Relaxed structures: amorphous Fe62B26Co12

A learned potential made each cell by melting and quenching, and DFT then relaxed it at 0 K.

A cell of the glass, with its volume free (26 B, 12 Co and 62 Fe atoms), relaxed in r2SCAN:
100
Lattice="10.0242 0 0 0 10.0242 0 0 0 10.0242" pbc="T T T"
Fe 4.578 9.307 0.104
Fe 0.262 0.753 0.23
B 3.649 2.358 0.162
B 1.915 4.693 0.214
B 2.834 8.278 0.445
Fe 7.573 3.281 0.541
B 4.581 5.737 0.489
Fe 8.548 7.421 0.531
B 8.513 9.639 0.54
Fe 0.492 6.022 0.725
Fe 2.656 0.528 0.767
Fe 0.838 8.406 0.814
B 4.362 7.384 0.852
Fe 0.063 3.71 1.071
B 8.614 5.161 1.168
Fe 6.755 6.05 1.351
Fe 6.671 0.425 1.519
Fe 5.215 4.049 1.545
Fe 2.705 6.163 1.565
Co 4.734 1.85 1.695
B 1.15 1.92 1.69
Fe 8.8 1.667 1.907
Fe 2.618 3.488 1.867
B 4.512 10.003 1.976
Fe 5.868 8.278 2.284
Fe 8.917 9.004 2.443
Fe 3.272 8.517 2.473
B 1.109 5.268 2.565
Fe 0.955 0.107 2.744
Co 7.849 4.119 2.75
Fe 9.192 6.201 2.799
Fe 4.637 6.164 2.862
B 7.667 7.525 2.872
Fe 2.857 1.355 3.124
Fe 6.646 2.167 3.247
Fe 1.155 7.588 3.271
B 5.975 4.617 3.43
Fe 0.482 2.992 3.463
Fe 5.073 0.325 3.86
Fe 4.46 3.248 3.863
Fe 2.67 4.99 3.862
Fe 8.935 0.715 4.099
B 8.489 2.753 4.161
B 0.749 5.68 4.248
Fe 6.857 6.292 4.254
B 2.361 2.916 4.401
Co 6.979 9.085 4.402
B 0.453 9.235 4.534
Fe 4.734 7.953 4.628
Fe 8.949 4.838 4.733
Co 8.981 7.8 4.727
Fe 2.734 9.406 4.728
B 5.458 1.978 5.119
Fe 1.167 1.167 5.242
Fe 6.828 3.739 5.176
Fe 2.521 6.923 5.196
Fe 4.807 5.454 5.4
Co 3.524 1.691 5.574
B 3.3 3.81 5.582
Fe 1.167 4.177 5.651
Fe 7.251 1.406 5.776
B 8.185 6.364 5.92
Fe 9.385 2.55 6.093
Co 0.384 6.417 6.212
Co 9.133 9.785 6.17
Fe 5.04 0.056 6.312
Fe 6.245 7.633 6.455
Co 1.135 8.746 6.46
B 2.675 0.183 6.758
Fe 5.018 3.199 6.902
Fe 2.952 5.299 6.986
Co 9.045 4.743 7.059
Fe 6.779 5.364 7.09
Fe 3.735 8.259 7.12
Fe 2.252 2.765 7.218
B 1.995 7.128 7.336
Co 7.182 9.625 7.365
B 8.635 1.188 7.577
B 6.116 1.418 7.641
B 4.835 5.197 7.598
Fe 8.344 7.364 7.652
Fe 0.854 0.929 7.76
Fe 7.379 3.092 7.807
Fe 3.74 1.136 8.356
Fe 1.019 4.726 8.413
B 5.649 0.107 8.629
Fe 0.373 7.136 8.598
Fe 9.311 9.284 8.642
Co 2.083 9.127 8.715
Fe 9.506 2.763 8.775
Fe 5.095 6.893 8.769
B 7.073 6.585 9.079
Fe 3.678 4.187 9.207
Fe 8.549 5.188 9.223
Fe 2.735 6.631 9.234
Fe 6.026 4.686 9.269
Co 7.682 1.057 9.375
Fe 5.589 2.217 9.544
Fe 6.815 8.653 9.558
Fe 1.751 2.614 9.655

A cell of the glass, with its volume free (26 B, 12 Co and 62 Fe atoms), relaxed in r2SCAN:
100
Lattice="10.0212 0 0 0 10.0212 0 0 0 10.0212" pbc="T T T"
Fe 9.978 6.821 0.027
Fe 6.518 2.758 0.077
Fe 1.016 3.266 0.07
B 4.484 1.391 0.316
Fe 3.041 9.614 0.347
B 1.551 5.545 0.439
B 1.216 1.105 0.537
B 7.967 6.466 0.494
Fe 6.144 5.54 0.623
Fe 5.718 9.68 0.701
Fe 4.529 7.392 0.808
B 7.365 0.87 0.899
B 6.627 7.641 0.886
Co 4.241 3.374 0.959
B 9.765 3.899 1.607
B 0.043 8.2 1.628
Fe 2.803 1.703 1.837
Fe 2.103 7.368 1.753
Fe 8.936 9.935 2.032
Co 8.024 2.536 2.11
Fe 1.994 4.223 2.12
Fe 8.068 4.987 2.122
Fe 0.181 6.015 2.129
Fe 0.385 2.07 2.189
Fe 4.002 5.501 2.215
Fe 5.28 1.349 2.327
Fe 8.192 7.472 2.318
Fe 1.367 9.815 2.329
Co 3.849 8.999 2.408
B 7.055 0.41 2.566
Fe 6.041 3.872 2.692
Fe 6.066 8.486 2.849
Fe 4 3.049 3.499
Fe 0.12 4.304 3.726
Fe 6.414 6.144 3.671
B 2.303 8.422 3.658
Fe 0.076 8.13 3.799
B 9.194 2.55 3.869
B 8.803 6.069 3.927
Fe 3.306 0.537 3.996
B 4.733 5.077 4.056
Fe 1.667 6.33 4.113
Co 9.751 0.725 4.221
Fe 1.647 2.494 4.21
Fe 4.032 7.273 4.235
Fe 7.208 1.767 4.35
Fe 7.823 9.433 4.262
Fe 7.956 4.09 4.512
B 1.396 9.699 4.455
B 8.035 7.479 4.59
B 5.124 1.537 4.706
Fe 3.003 4.584 5.02
B 6.189 0.189 5.346
Fe 5.667 3.698 5.322
Fe 6.099 8.107 5.447
Fe 2.102 8.208 5.732
Fe 3.656 2.427 5.875
Co 0.822 4.597 5.892
Fe 7.431 5.964 5.891
Fe 1.781 0.921 6.031
Fe 9.635 2.439 5.987
Fe 4.93 5.874 6.017
Fe 9.804 6.699 5.972
Fe 4.227 0.023 6.085
Fe 0.002 9.395 6.173
B 7.489 3.072 6.253
Co 8.087 0.647 6.45
Fe 5.968 1.746 6.852
B 3.893 4.381 7.029
Fe 2.435 6.081 6.968
Fe 8.855 4.492 7.103
Co 4.253 7.932 7.064
Fe 7.912 8.311 7.065
B 6.091 9.592 7.083
B 6.245 6.761 7.334
Fe 1.985 3.279 7.44
B 3.149 1.278 7.51
Fe 6.398 4.444 7.803
Fe 2.36 9.294 7.924
Co 0.262 7.92 7.99
Fe 0.584 1.226 8.086
Fe 8.055 2.433 8.105
Fe 4.514 2.823 8.314
B 9.945 3.232 8.326
B 9.119 9.759 8.282
Fe 8.091 6.329 8.415
Co 4.66 0.233 8.534
Co 0.657 5.25 8.459
Fe 4.611 6.094 8.567
Fe 7.128 0.352 8.758
Fe 6.114 8.108 8.879
B 4.06 8.353 9.04
Co 2.964 4.594 9.323
Fe 2.38 7.15 9.293
Fe 2.731 1.744 9.379
B 5.123 4.321 9.483
Co 8.589 4.282 9.841
Fe 0.675 9.261 9.945
Fe 9.115 1.477 10.005
Fe 8.342 8.636 9.961

A cell of the glass, with its volume free (26 B, 12 Co and 62 Fe atoms), relaxed in r2SCAN:
100
Lattice="10.0061 0 0 0 10.0061 0 0 0 10.0061" pbc="T T T"
Fe 0.89 2.684 0.133
Fe 3.321 6.833 0.106
B 0.972 0.35 0.334
Fe 2.924 9.203 0.305
Fe 6.949 0.073 0.396
Fe 5.691 3.783 0.401
Co 0.572 7.296 0.421
B 5.029 5.728 0.52
Co 3.412 2.819 0.742
Fe 7.969 2.332 0.837
Fe 1.53 5.093 0.791
Fe 5.764 7.693 0.782
B 4.972 9.619 0.844
B 8.166 4.369 0.902
B 9.437 5.776 1.198
B 3.584 4.89 1.262
Fe 8.362 7.894 1.391
Fe 5.439 1.57 1.538
Fe 9.71 1.385 1.923
B 6.092 5.418 1.878
Fe 2.148 0.861 1.956
Co 0.42 9.13 1.999
Fe 2.179 7.564 2.177
Fe 9.731 3.851 2.287
Co 7.958 5.678 2.414
Fe 4.45 6.576 2.486
B 7.315 1.23 2.586
Fe 2.052 3.129 2.551
B 6.556 7.087 2.619
Fe 6.416 9.29 2.636
Fe 4.028 9.588 2.64
Fe 6.984 3.438 2.655
B 3.761 1.89 2.774
Fe 4.627 3.883 2.861
Co 0.285 6.289 3.068
Fe 2.569 5.32 3.213
B 2.018 9.365 3.319
Fe 8.728 9.815 3.578
Co 5.444 1.484 3.882
Fe 8.107 7.536 4.028
Fe 0.667 1.479 4.142
Fe 6.259 5.408 4.164
Fe 8.094 2.243 4.333
Fe 3.321 7.84 4.314
Co 5.669 7.751 4.333
Fe 0.707 8.287 4.419
Fe 8.786 4.729 4.472
B 4.925 9.63 4.55
Fe 1.086 4.002 4.611
Fe 3.372 2.928 4.72
Fe 2.973 0.333 4.838
Fe 6.891 9.949 5.141
Fe 4.112 5.305 5.249
B 9.601 6.661 5.235
Co 5.881 3.32 5.297
Fe 1.651 6.182 5.383
B 9.726 2.979 5.654
B 6.756 8.086 6.036
Fe 7.698 6.17 6.056
B 5.593 6.711 6.077
Fe 8.733 8.553 6.111
Fe 8.967 1.131 6.218
Fe 1.684 2.014 6.235
Fe 4.702 1.205 6.346
Fe 0.855 9.734 6.275
B 6.939 1.679 6.372
Co 4.803 8.74 6.414
Fe 2.489 8.089 6.517
Fe 7.931 3.564 6.585
B 4.274 3.469 6.667
B 0.488 7.453 6.658
Fe 2.418 4.438 6.807
Fe 9.892 5.275 6.87
Fe 5.876 4.93 7.267
Fe 4.054 6.516 7.577
Fe 2.993 0.135 7.721
Co 0.114 3.112 7.739
Fe 7.012 9.731 7.652
Co 5.802 2.609 7.822
B 9.231 9.683 7.751
B 7.964 5.495 7.934
Co 6.538 7.248 7.871
Fe 2.893 2.574 8.204
Fe 1.607 6.353 8.282
Fe 0.72 1.003 8.352
Fe 8.996 7.386 8.38
Fe 8.284 1.542 8.495
B 3.039 8.099 8.506
Fe 1.056 8.677 8.554
B 1.479 4.289 8.744
Fe 4.957 8.788 8.869
Fe 7.643 3.744 8.954
Fe 3.697 4.637 9.085
Fe 9.599 5.055 9.333
Fe 4.592 1.097 9.351
B 7.286 8.263 9.453
B 6.459 1.967 9.589
B 2.443 1.2 9.746
Fe 9.123 9.544 9.81
Fe 7.188 5.975 9.895

A cell of the glass, with its volume free (26 B, 12 Co and 62 Fe atoms), relaxed in r2SCAN:
100
Lattice="10.0039 0 0 0 10.0039 0 0 0 10.0039" pbc="T T T"
Fe 5.39 8.372 0.114
Co 0.241 4.577 0.212
Fe 1.129 2.272 0.339
Fe 8.32 0.802 0.38
Fe 3.852 4.987 0.564
B 5.423 6.34 0.611
Fe 6.567 2.457 0.663
B 6.343 0.175 0.798
Fe 3.434 2.318 1.221
B 1.949 3.995 1.235
Co 6.526 4.731 1.233
Co 8.895 8.501 1.217
Fe 1.609 6.154 1.371
Fe 8.644 5.83 1.533
Fe 3.558 9.53 1.542
B 1.825 0.751 1.681
Fe 8.898 3.16 1.664
Fe 3.887 7.208 1.914
Fe 1.387 8.678 1.984
B 5.47 9.061 2.002
Fe 9.739 0.814 2.285
B 10.002 7.068 2.398
Co 5.359 1.129 2.469
Fe 6.381 7.144 2.465
B 5.808 3.22 2.633
Fe 7.398 9.584 2.622
Fe 1.529 2.543 2.853
Fe 2.781 4.85 2.927
B 8.283 7.617 2.885
Co 0.281 4.76 3.002
Fe 5.077 5.138 2.995
Fe 7.443 1.987 3.342
Co 3.165 0.582 3.49
Fe 7.569 4.463 3.457
B 2.856 8.431 3.46
Fe 3.919 2.994 3.661
Fe 9.763 8.659 3.745
Co 1.475 6.779 3.834
Fe 4.905 8.881 3.998
B 8.898 0.498 4.216
Fe 8.878 6.292 4.22
B 6.35 0.338 4.259
Fe 1.084 0.56 4.346
Fe 9.527 2.798 4.276
Fe 3.819 6.7 4.365
Fe 7.43 8.564 4.814
B 2.662 1.955 4.886
Fe 5.795 3.821 4.928
B 3.805 4.692 4.917
Co 6.254 6.463 4.888
Fe 1.758 3.914 5
Fe 5.005 1.545 5.119
B 7.705 3.186 5.248
B 0.24 7.395 5.414
Fe 2.11 8.406 5.534
Fe 7.631 1.141 5.712
B 9.611 1.269 5.688
Fe 0.157 5.331 6.037
Co 9.623 9.297 6.062
Fe 3.264 0.384 6.184
Fe 7.535 4.983 6.345
Fe 4.403 7.824 6.347
Fe 1.313 1.822 6.428
Co 5.742 9.748 6.355
Fe 3.654 3.128 6.464
Fe 2.668 5.825 6.509
Fe 8.418 7.184 6.501
Fe 5.032 5.32 6.689
Fe 9.183 3.127 6.753
B 7.712 9.288 6.883
Fe 6.433 2.709 7.147
Co 0.716 7.418 7.42
B 4.743 1.348 7.53
B 2.705 7.713 7.644
Fe 9.054 0.838 7.733
Fe 1.282 3.814 7.818
Fe 6.413 7.761 7.763
Fe 1.505 9.656 7.836
B 7.772 3.984 8.193
B 3.458 4.648 8.228
Fe 4.08 9.319 8.247
B 0.709 1.748 8.397
Fe 9.078 5.647 8.356
Fe 6.696 0.455 8.472
Fe 2.808 1.756 8.483
Fe 8.844 8.617 8.561
Fe 4.284 6.668 8.723
Fe 6.158 5.041 8.846
Fe 4.691 3.13 8.859
Fe 1.891 5.902 8.855
Fe 9.064 2.764 9.154
B 2.591 3.715 9.535
Fe 2.445 8.162 9.737
Fe 4.742 0.95 9.807
Fe 7.4 6.865 9.834
B 8.029 4.421 9.915
Co 0.19 7.217 9.95
B 7.322 8.972 9.905
B 2.658 0.435 10
Fe 0.521 9.979 9.953
